Relaxed crystal structures

Ho3AlN (Pm-3m), relaxed in r2SCAN:
{"group": "Pm-3m", "cell": {"a": 4.719}, "sites": [["Ho", "3c", 0, 0.5, 0.5], ["Al", "1a", 0, 0, 0], ["N", "1b", 0.5, 0.5, 0.5]]}

NdGa3 (P63/mmc), relaxed in r2SCAN:
{"group": "P6_3/mmc", "cell": {"a": 6.481, "c": 4.503}, "sites": [["Nd", "2c", "1/3", "2/3", 0.25], ["Ga", "6h", 0.8598, 0.7196, 0.25]]}

Ho2Al3 (Fdd2), relaxed in r2SCAN:
{"group": "Fdd2", "cell": {"a": 10.067, "b": 14.929, "c": 5.864}, "sites": [["Ho", "16b", 0.077, 0.1983, 0], ["Al", "8a", 0, 0, 0.1811], ["Al", "16b", 0.0727, 0.1203, 0.503]]}

LaSm3 (P63/mmc), relaxed in r2SCAN:
{"group": "P6_3/mmc", "cell": {"a": 7.471, "c": 5.941}, "sites": [["La", "2c", "1/3", "2/3", 0.25], ["Sm", "6h", 0.836, 0.672, 0.25]]}

La5Al9 (R-3m), relaxed in r2SCAN:
{"group": "R-3m", "cell": {"a": 5.719, "c": 35.007}, "sites": [["La", "3a", 0, 0, 0], ["La", "6c", 0, 0, 0.1842], ["La", "6c", 0, 0, 0.2837], ["Al", "3b", 0, 0, 0.5], ["Al", "6c", 0, 0, 0.3721], ["Al", "18h", 0.1618, 0.8382, 0.0995]]}
